Relaxed surfaces of C4B7N7 (Cc)

Miller indices refer to the conventional cell with roughly a = 7.1 Å, b = 22.4 Å, c = 4.3 Å, beta = 101.8°. A slab's termination, or an adsorbate's site, needn't be the most stable one. Unless it was free, the lattice is the bulk crystal's, which may come from another functional.

A (100) slab (42 B, 24 C and 42 N atoms), relaxed in r2SCAN with the first 36 atoms held:
108
Lattice="4.313 0 0 0 22.4572 0 0 0 20.1856" pbc="T T F"
N 0.793 0.627 10.053
B 3.668 0.623 10.052
B 1.51 1.875 10.058
N 2.949 1.876 10.058
N 0.792 3.131 10.076
B 3.666 3.121 10.076
B 1.508 4.38 10.09
N 2.948 4.375 10.093
N 0.791 5.639 10.104
B 3.666 5.62 10.102
B 1.516 6.888 10.112
N 2.949 6.87 10.112
B 3.647 8.123 10.12
N 0.785 8.152 10.121
C 1.448 9.383 10.129
C 2.853 9.41 10.13
C 0.7 10.599 10.133
C 3.571 10.632 10.133
C 1.415 11.826 10.133
C 2.857 11.858 10.133
C 0.697 13.047 10.13
C 3.604 13.074 10.129
B 1.491 14.334 10.12
N 2.942 14.305 10.121
N 0.793 15.588 10.112
B 3.672 15.57 10.112
B 1.509 16.838 10.102
N 2.947 16.818 10.104
N 0.791 18.082 10.093
B 3.665 18.077 10.09
B 1.509 19.336 10.076
N 2.948 19.326 10.076
N 0.792 20.582 10.058
B 3.666 20.582 10.058
B 1.511 21.834 10.052
N 2.949 21.831 10.053
B 0.087 6.847 6.644
N 1.526 6.854 6.646
B 2.244 8.106 6.624
N 3.683 8.098 6.622
B 0.088 9.352 6.602
N 1.527 9.353 6.597
B 2.245 10.605 6.589
N 3.684 10.602 6.582
B 0.089 11.852 6.589
N 1.528 11.855 6.582
B 2.245 13.105 6.602
N 3.683 13.104 6.597
B 0.088 14.351 6.624
N 1.527 14.359 6.622
B 2.244 15.61 6.644
N 3.683 15.603 6.646
C 2.149 0.596 6.662
C 3.592 0.628 6.663
C 0.027 1.846 6.664
C 1.432 1.819 6.664
B 2.225 3.105 6.667
N 3.677 3.078 6.667
B 0.094 4.34 6.666
N 1.528 4.359 6.666
B 2.245 5.608 6.659
N 3.683 5.59 6.659
B 0.088 16.849 6.659
N 1.526 16.867 6.659
B 2.251 18.117 6.666
N 3.684 18.098 6.666
B 0.069 19.352 6.667
N 1.521 19.379 6.667
C 2.183 20.612 6.664
C 3.588 20.639 6.664
C 1.436 21.829 6.663
C 4.306 21.861 6.662
B 0.763 5.608 13.544
N 2.201 5.589 13.545
B 2.919 6.847 13.536
N 0.045 6.853 13.535
B 0.763 8.105 13.53
N 2.202 8.097 13.531
N 0.046 9.353 13.528
B 2.919 9.352 13.524
B 0.764 10.605 13.526
N 2.202 10.602 13.532
N 0.046 11.855 13.532
B 2.92 11.852 13.526
B 0.763 13.105 13.524
N 2.202 13.104 13.528
N 0.045 14.36 13.531
B 2.919 14.352 13.53
B 0.762 15.61 13.536
N 2.201 15.604 13.535
B 2.92 16.85 13.544
N 0.045 16.868 13.545
C 0.668 0.596 13.598
C 2.111 0.628 13.598
C 2.859 1.845 13.589
C 4.264 1.819 13.591
B 0.744 3.105 13.573
N 2.196 3.078 13.573
B 2.926 4.34 13.557
N 0.046 4.359 13.557
B 0.769 18.117 13.557
N 2.203 18.098 13.557
N 0.039 19.379 13.573
B 2.901 19.352 13.573
C 0.703 20.612 13.589
C 2.107 20.639 13.591
C 4.268 21.829 13.598
C 2.825 21.861 13.598

A (010) slab (14 B, 8 C and 14 N atoms), relaxed in r2SCAN:
36
Lattice="4.313 0 0 -1.4594 6.9249 0 0 0 24.3978" pbc="T T F"
N 2.274 6.914 6.532
B 2.488 0.011 6.872
N 2.976 3.455 7.736
B 0.085 0.002 7.785
N 1.523 0.023 7.846
B 1.736 3.45 8.112
B -0.679 3.434 9.006
B 2.236 0.022 9.113
N 3.684 0.014 9.109
N 0.768 3.437 9.083
C 0.027 0.023 10.344
N 2.94 3.413 10.306
C 1.432 0.026 10.385
B 1.503 3.412 10.355
C 2.151 0.028 11.606
C 3.594 0.028 11.566
B -0.66 3.405 11.561
N 0.777 3.406 11.586
C -0.005 0.028 12.792
C 1.437 0.028 12.832
B 1.496 3.405 12.837
N 2.934 3.406 12.812
C 3.589 0.026 14.013
B -0.653 3.412 14.043
C 2.184 0.023 14.054
N 0.783 3.413 14.092
B 0.079 0.022 15.285
N 1.527 0.014 15.289
N 2.925 3.437 15.315
B 1.478 3.434 15.392
B -0.42 3.45 16.286
B 2.241 0.002 16.613
N 3.679 0.023 16.552
N 0.82 3.455 16.662
B 0.332 0.011 17.526
N 0.117 6.914 17.866

A (110) slab (28 B, 16 C and 28 N atoms), relaxed in r2SCAN with the first 28 atoms held:
72
Lattice="4.313 0 0 -0.7297 11.7503 0 0 0 26.0428" pbc="T T F"
B 2.208 3.643 10.566
N 3.647 3.647 10.565
N 1.49 2.449 10.935
B 0.052 2.452 10.933
B 2.207 1.258 11.307
N 3.646 1.257 11.308
B 0.05 0.072 11.691
N 1.489 0.062 11.694
B 1.476 10.623 12.075
N 2.915 10.629 12.077
N 0.758 9.424 12.46
B 3.633 9.442 12.453
B 1.483 8.234 12.835
N 2.916 8.251 12.831
N 0.752 7.028 13.217
B 3.614 7.056 13.207
C 2.821 5.828 13.596
C 1.415 5.854 13.587
C 0.667 4.693 13.95
C 3.539 4.662 13.959
C 1.382 3.521 14.311
C 2.824 3.491 14.32
C 3.572 2.327 14.674
C 0.664 2.353 14.667
B 1.458 1.12 15.038
N 2.909 1.148 15.03
N 0.03 11.67 15.4
B 2.91 11.687 15.394
N 2.224 5.007 6.638
B 0.938 4.799 6.693
C -0.065 3.791 6.988
C 2.849 3.831 6.978
C 0.685 2.616 7.338
C 2.123 2.644 7.331
C -0.035 1.445 7.693
C 2.837 1.47 7.684
C 0.714 0.282 8.049
C 2.122 0.305 8.041
B 2.184 10.827 8.421
N 3.637 10.858 8.411
B 0.056 9.647 8.784
N 1.488 9.63 8.788
N 3.644 8.455 9.148
B 2.206 8.433 9.152
B 0.049 7.248 9.509
N 1.488 7.245 9.513
B 2.207 6.039 9.857
N 3.646 6.05 9.86
B 0.051 4.843 10.208
N 1.49 4.842 10.204
N 2.185 10.491 15.748
B 0.748 10.471 15.756
N 0.029 9.281 16.112
B 2.902 9.283 16.109
B 0.749 8.082 16.476
N 2.186 8.084 16.458
N 0.03 6.891 16.841
B 2.904 6.888 16.835
B 0.748 5.696 17.209
N 2.186 5.695 17.213
N 0.029 4.503 17.582
B 2.904 4.499 17.577
B 0.747 3.31 17.937
N 2.185 3.298 17.946
N 0.026 2.113 18.305
B 2.9 2.1 18.307
B 0.752 0.935 18.654
N 2.189 0.89 18.667
B 2.154 11.39 19.027
N 3.6 11.465 19.013
B 0.257 10.534 19.275
N 1.496 10.163 19.372

A (130) slab (42 B, 24 C and 42 N atoms), relaxed in r2SCAN with the first 42 atoms held:
108
Lattice="4.313 0 0 2.1238 15.2964 0 0 0 28.4215" pbc="T T F"
B 1.479 1.59 11.625
N 2.917 1.593 11.623
N 5.763 11.865 11.646
N 2.187 6.724 11.673
B 5.066 6.71 11.685
B 4.312 11.843 11.665
N 0.76 0.673 12.474
B 3.635 0.675 12.471
B 2.885 5.809 12.53
B 2.18 10.931 12.497
N 3.613 10.918 12.51
N 4.336 5.789 12.551
N 1.455 10.009 13.339
B 3.601 15.056 13.325
N 5.04 15.056 13.326
C 0.686 4.89 13.392
C 2.091 4.87 13.411
B 4.33 9.994 13.351
C 2.809 3.976 14.243
C 4.251 4 14.221
B 2.173 9.075 14.184
N 3.612 9.074 14.19
N 2.883 14.146 14.191
B 5.757 14.153 14.184
N 1.456 8.149 15.022
B 4.33 8.142 15.029
B 3.6 13.238 15.05
N 5.039 13.244 15.049
C 0.653 3.1 15.054
C 2.094 3.076 15.076
C 2.842 2.18 15.898
C 4.247 2.201 15.881
B 2.174 7.214 15.862
N 3.613 7.215 15.862
N 2.882 12.324 15.915
B 5.757 12.337 15.9
B 0.728 1.25 16.748
N 2.179 1.271 16.729
N 1.457 6.295 16.706
B 4.332 6.292 16.708
B 3.607 11.413 16.768
N 5.04 11.427 16.757
N 3.682 2.151 6.575
B 2.453 1.83 6.833
N 4.385 11.326 7.324
B 4.323 1.175 7.42
N 5.115 6.357 7.435
N 1.473 1.094 7.486
B 3.146 11.047 7.579
B 3.877 6.045 7.661
N 2.176 10.346 8.247
B 5.043 10.402 8.196
C 2.149 0.166 8.325
C 3.554 0.175 8.316
N 2.906 5.318 8.296
B 1.46 5.381 8.252
N 0.765 4.398 9.107
B 3.641 4.357 9.128
B 2.91 9.435 9.125
N 4.347 9.465 9.106
C 2.079 14.565 9.147
C 3.519 14.58 9.138
N 2.915 3.44 9.946
B 1.476 3.451 9.942
N 2.184 8.544 9.978
B 5.058 8.542 9.959
C 4.235 13.684 9.967
C 5.678 13.667 9.982
N 0.761 2.515 10.774
B 3.636 2.507 10.781
B 2.905 7.635 10.823
N 4.342 7.625 10.829
C 2.112 12.772 10.811
C 3.517 12.79 10.795
B 2.176 5.377 17.549
B 2.91 0.333 17.58
N 4.344 0.322 17.587
N 3.614 5.372 17.558
N 2.877 10.492 17.636
B 5.737 10.513 17.615
B 4.329 4.45 18.407
N 1.455 4.459 18.397
B 2.872 14.695 18.426
N 4.31 14.705 18.421
C 3.539 9.592 18.478
C 4.947 9.577 18.494
B 2.18 3.561 19.235
N 3.617 3.527 19.267
C 1.35 8.68 19.322
C 2.791 8.701 19.303
N 2.153 13.769 19.253
B 5.028 13.774 19.274
N 1.445 2.621 20.092
B 4.313 2.567 20.145
C 3.513 7.796 20.128
C 4.95 7.775 20.145
N 4.317 12.849 20.124
B 2.88 12.873 20.097
B 2.415 1.91 20.746
C 2.764 6.885 20.947
N 3.654 1.616 20.994
C 1.365 6.851 20.971
N 2.147 11.942 20.956
B 5.014 11.885 21.008
B 3.768 6.1 21.647
B 3.117 11.23 21.614
N 5.053 5.931 21.774
N 4.356 10.953 21.871
